Relaxed structures: P63/mmc Nb2AlC(0001) on Fm-3m Co2MnSi(111)

7 cells of Nb2AlC(0001) on 4 of Co2MnSi(111), with [1-540] along [10-1]; the film is strained by −3.8% and −3.8% in the plane and +2.7% along its normal. The learned potential PET-MAD placed the film on the substrate, for up to three pairs of terminations. DFT then relaxed up to 6 Å on each side of the interface, with the rest of the substrate held and the rest of the film rigid, and the same atoms of each slab alone.

The interface (14 Al, 14 C, 32 Co, 16 Mn, 28 Nb and 16 Si atoms), relaxed in r2SCAN+rVV10:
120
Lattice="7.8814 0 0 -3.9407 6.8255 0 0 0 40.32" pbc="T T F"
Co 0 0 7.17
Co 3.941 0 7.17
Co -1.97 3.413 7.17
Co 1.97 3.413 7.17
Si 1.97 1.138 7.974
Si 5.911 1.138 7.974
Si 0 4.55 7.974
Si 3.941 4.55 7.974
Co 0 2.275 8.779
Co 3.941 2.275 8.779
Co -1.97 5.688 8.779
Co 1.97 5.688 8.779
Mn 0 0 9.583
Mn 3.941 0 9.583
Mn -1.97 3.413 9.583
Mn 1.97 3.413 9.583
Co 1.97 1.138 10.388
Co 5.911 1.138 10.388
Co 0 4.55 10.388
Co 3.941 4.55 10.388
Si 0 2.275 11.192
Si 3.941 2.275 11.192
Si -1.97 5.688 11.192
Si 1.97 5.688 11.192
Co 0 0 11.996
Co 3.941 0 11.996
Co -1.97 3.413 11.996
Co 1.97 3.413 11.996
Mn 1.97 1.138 12.801
Mn 5.911 1.138 12.801
Mn 0 4.55 12.801
Mn 3.941 4.55 12.801
Co 0 2.275 13.605
Co 3.941 2.275 13.605
Co -1.97 5.688 13.605
Co 1.97 5.688 13.605
Si -0.001 0 14.381
Si 3.939 0 14.391
Si 1.969 3.415 14.39
Si 5.911 3.412 14.39
Co 1.971 1.139 15.217
Co 5.91 1.139 15.218
Co 3.938 4.549 15.218
Co -0.001 4.551 15.218
Mn -0.004 2.276 16.023
Mn 3.941 2.275 16.032
Mn -1.969 5.692 16.018
Mn 1.971 5.684 16.023
Co 7.88 0.001 16.775
Co -1.973 3.421 16.795
Co 1.966 3.406 16.796
Co 0.008 6.823 16.796
Si 1.984 1.147 17.644
Si 5.894 1.146 17.645
Si 3.941 4.533 17.645
Si 0.002 4.548 17.656
Co -0.029 2.263 18.515
Co 3.938 2.277 18.544
Co -1.954 5.71 18.499
Co 1.988 5.672 18.518
Mn 1.925 3.39 19.117
Mn -1.973 3.459 19.116
Mn -3.924 6.813 19.073
Mn 0.034 6.806 19.119
Nb 2.743 1.017 21.144
Nb 5.612 1.887 21.148
Nb 3.426 3.936 21.149
Nb 0.473 2.94 21.211
Nb -1.657 4.944 21.209
Nb 1.142 5.784 21.214
Nb 7.865 0.007 21.455
C 3.926 2.279 22.439
C 1.115 1.339 22.55
C -1.175 3.255 22.5
C 1.692 4.2 22.501
C 4.517 5.186 22.549
C -0.561 6.21 22.501
C 6.144 0.316 22.551
Nb 4.471 0.668 23.787
Nb -0.587 1.647 23.845
Nb 2.256 2.612 23.788
Nb 5.048 3.559 23.787
Nb -0.015 4.555 23.803
Nb 2.79 5.514 23.844
Nb -2.249 6.505 23.844
Al 7.868 0.004 26.102
Al 2.801 0.979 26.102
Al 5.616 1.955 26.102
Al 0.549 2.929 26.102
Al 3.364 3.905 26.102
Al -1.703 4.88 26.102
Al 1.112 5.855 26.102
Nb 4.488 0.655 28.385
Nb -0.579 1.63 28.385
Nb 2.236 2.605 28.385
Nb 5.051 3.58 28.385
Nb -0.016 4.555 28.385
Nb 2.799 5.53 28.385
Nb -2.268 6.505 28.385
C 6.177 0.328 29.682
C 1.11 1.303 29.682
C 3.925 2.278 29.682
C -1.142 3.253 29.682
C 1.673 4.228 29.682
C 4.488 5.203 29.682
C -0.579 6.178 29.682
Nb 7.868 0.003 30.964
Nb 2.802 0.978 30.964
Nb 5.617 1.953 30.964
Nb 0.55 2.928 30.964
Nb 3.365 3.903 30.964
Nb -1.702 4.878 30.964
Nb 1.113 5.853 30.964
Al 4.495 0.656 33.231
Al -0.572 1.631 33.231
Al 2.243 2.606 33.231
Al 5.058 3.581 33.231
Al -0.009 4.557 33.231
Al 2.806 5.532 33.231
Al -2.261 6.507 33.231

The strained slab of P63/mmc Nb2AlC(0001) alone (14 Al, 14 C and 28 Nb atoms), relaxed in r2SCAN+rVV10:
56
Lattice="7.8814 0 0 -3.9407 6.8255 0 0 0 25.6" pbc="T T F"
Nb 2.811 0.97 6.821
Nb 5.626 1.945 6.821
Nb 0.559 2.92 6.821
Nb 3.374 3.895 6.821
Nb -1.693 4.87 6.82
Nb 1.122 5.845 6.82
Nb 3.937 6.821 6.82
C 6.186 0.323 8.067
C 1.119 1.298 8.067
C 3.934 2.273 8.068
C -1.133 3.248 8.068
C 1.682 4.223 8.068
C 4.497 5.199 8.067
C -0.569 6.173 8.067
Nb 4.495 0.652 9.364
Nb -0.572 1.627 9.364
Nb 2.243 2.602 9.364
Nb 5.058 3.577 9.364
Nb -0.009 4.552 9.364
Nb 2.806 5.527 9.364
Nb -2.26 6.502 9.364
Al 2.809 0.974 11.658
Al 5.624 1.95 11.658
Al 0.557 2.925 11.658
Al 3.372 3.9 11.658
Al -1.695 4.875 11.658
Al 1.12 5.85 11.658
Al 3.935 6.825 11.658
Nb 4.496 0.65 13.941
Nb -0.571 1.625 13.941
Nb 2.244 2.6 13.941
Nb 5.059 3.575 13.941
Nb -0.008 4.55 13.941
Nb 2.807 5.525 13.941
Nb -2.26 6.5 13.941
C 6.185 0.323 15.238
C 1.118 1.298 15.238
C 3.933 2.273 15.238
C -1.134 3.248 15.238
C 1.681 4.223 15.238
C 4.496 5.198 15.238
C -0.571 6.173 15.238
Nb 2.81 0.973 16.52
Nb 5.625 1.948 16.52
Nb 0.558 2.923 16.52
Nb 3.373 3.898 16.52
Nb -1.694 4.873 16.52
Nb 1.121 5.848 16.52
Nb 3.936 6.823 16.52
Al 4.503 0.651 18.787
Al -0.564 1.626 18.787
Al 2.251 2.601 18.787
Al 5.066 3.576 18.787
Al -0.001 4.552 18.787
Al 2.814 5.527 18.787
Al -2.253 6.502 18.787

The interface (14 Al, 14 C, 32 Co, 16 Mn, 28 Nb and 16 Si atoms), relaxed in r2SCAN+rVV10:
120
Lattice="7.8814 0 0 -3.9407 6.8255 0 0 0 38.4" pbc="T T F"
Si 1.97 1.138 6.51
Si 5.911 1.138 6.51
Si 0 4.55 6.51
Si 3.941 4.55 6.51
Co 0 2.275 7.315
Co 3.941 2.275 7.315
Co -1.97 5.688 7.315
Co 1.97 5.688 7.315
Mn 0 0 8.119
Mn 3.941 0 8.119
Mn -1.97 3.413 8.119
Mn 1.97 3.413 8.119
Co 1.97 1.138 8.924
Co 5.911 1.138 8.924
Co 0 4.55 8.924
Co 3.941 4.55 8.924
Si 0 2.275 9.728
Si 3.941 2.275 9.728
Si -1.97 5.688 9.728
Si 1.97 5.688 9.728
Co 0 0 10.532
Co 3.941 0 10.532
Co -1.97 3.413 10.532
Co 1.97 3.413 10.532
Mn 1.97 1.138 11.337
Mn 5.911 1.138 11.337
Mn 0 4.55 11.337
Mn 3.941 4.55 11.337
Co 0 2.275 12.141
Co 3.941 2.275 12.141
Co -1.97 5.688 12.141
Co 1.97 5.688 12.141
Si 0 0 12.945
Si 3.941 0 12.945
Si -1.97 3.413 12.945
Si 1.97 3.413 12.945
Co 5.911 1.138 13.748
Co 1.969 1.136 13.759
Co -0.001 4.552 13.759
Co 3.943 4.55 13.76
Mn -0.002 2.274 14.551
Mn 3.942 2.273 14.55
Mn -1.97 5.688 14.58
Mn 1.971 5.69 14.55
Co 0.001 0.001 15.349
Co 1.971 3.412 15.322
Co 5.91 3.412 15.348
Co 0.002 6.824 15.349
Si 1.974 1.128 16.194
Si 5.911 1.137 16.155
Si -0.009 4.551 16.194
Si 3.947 4.558 16.195
Co -0.005 2.273 16.948
Co 3.944 2.27 16.947
Co 1.972 5.693 16.948
Co -1.97 5.688 17.015
Mn -0.005 0.019 17.741
Mn 1.971 3.412 17.666
Mn 5.897 3.399 17.74
Mn 0.02 6.818 17.741
Co 5.91 1.138 18.517
Co 1.989 1.19 18.588
Co 0.038 4.507 18.59
Co 3.885 4.539 18.59
Al -0.158 2.192 19.534
Al 4.087 2.178 19.532
Al 1.984 5.866 19.536
Al 1.969 3.413 20.028
Al -1.977 4.18 20.009
Al -3.266 6.445 20.008
Al -0.662 6.433 20.009
Nb 2.528 1.733 22.088
Nb 0.241 3.76 22.09
Nb 3.142 4.729 22.09
Nb -0.321 0.823 22.227
Nb 5.355 2.716 22.224
Nb 0.875 6.683 22.228
Nb -1.97 5.684 22.286
C 0.845 2.128 23.413
C 3.642 3.073 23.413
C 1.425 5.022 23.413
C 3.11 0.165 23.501
C 5.912 1.131 23.53
C -1.407 4.04 23.498
C 4.208 6.015 23.499
Nb 1.971 3.406 24.709
Nb 1.406 0.498 24.774
Nb 4.213 1.467 24.775
Nb -0.831 2.436 24.776
Nb 4.772 4.372 24.773
Nb -0.266 5.348 24.772
Nb 2.531 6.318 24.776
Al -0.281 0.808 27.055
Al 2.534 1.783 27.055
Al 5.349 2.758 27.055
Al 0.282 3.733 27.055
Al 3.097 4.708 27.055
Al -1.97 5.683 27.055
Al 0.845 6.658 27.055
Nb 1.407 0.48 29.33
Nb 4.222 1.456 29.33
Nb -0.845 2.431 29.33
Nb 1.97 3.406 29.33
Nb 4.785 4.381 29.33
Nb -0.282 5.356 29.33
Nb 2.533 6.331 29.33
C 3.095 0.154 30.702
C 5.91 1.129 30.702
C 0.843 2.104 30.702
C 3.658 3.079 30.702
C -1.409 4.054 30.702
C 1.406 5.029 30.702
C 4.221 6.004 30.702
Nb -0.283 0.807 31.897
Nb 2.532 1.782 31.897
Nb 5.347 2.757 31.897
Nb 0.28 3.732 31.897
Nb 3.095 4.707 31.897
Nb -1.972 5.682 31.897
Nb 0.843 6.657 31.897

The strained slab of P63/mmc Nb2AlC(0001) alone (14 Al, 14 C and 28 Nb atoms), relaxed in r2SCAN+rVV10:
56
Lattice="7.8814 0 0 -3.9407 6.8255 0 0 0 25.6" pbc="T T F"
Al 1.405 0.482 6.8
Al 4.22 1.456 6.8
Al -0.846 2.432 6.801
Al 1.968 3.407 6.8
Al 4.783 4.381 6.799
Al -0.284 5.356 6.8
Al 2.531 6.332 6.799
Nb -0.287 0.805 9.069
Nb 2.527 1.78 9.069
Nb 5.342 2.755 9.069
Nb 0.275 3.73 9.069
Nb 3.09 4.705 9.069
Nb -1.977 5.68 9.069
Nb 0.838 6.655 9.069
C 3.093 0.154 10.366
C 5.908 1.129 10.366
C 0.841 2.104 10.366
C 3.656 3.079 10.366
C -1.411 4.054 10.366
C 1.404 5.029 10.366
C 4.219 6.004 10.366
Nb 1.407 0.478 11.662
Nb 4.222 1.454 11.662
Nb -0.845 2.429 11.662
Nb 1.97 3.404 11.662
Nb 4.785 4.379 11.662
Nb -0.282 5.354 11.662
Nb 2.533 6.329 11.662
Al -0.283 0.805 13.945
Al 2.532 1.78 13.945
Al 5.346 2.755 13.945
Al 0.28 3.73 13.945
Al 3.095 4.705 13.945
Al -1.972 5.68 13.945
Al 0.843 6.655 13.945
Nb 1.405 0.477 16.22
Nb 4.219 1.452 16.22
Nb -0.847 2.427 16.22
Nb 1.968 3.402 16.22
Nb 4.782 4.378 16.22
Nb -0.284 5.353 16.22
Nb 2.53 6.328 16.22
C 3.093 0.151 17.592
C 5.907 1.126 17.592
C 0.841 2.101 17.592
C 3.656 3.076 17.592
C -1.411 4.051 17.592
C 1.404 5.026 17.592
C 4.219 6.001 17.592
Nb -0.285 0.803 18.787
Nb 2.53 1.778 18.787
Nb 5.344 2.753 18.787
Nb 0.278 3.729 18.787
Nb 3.092 4.704 18.787
Nb -1.974 5.679 18.787
Nb 0.841 6.654 18.787
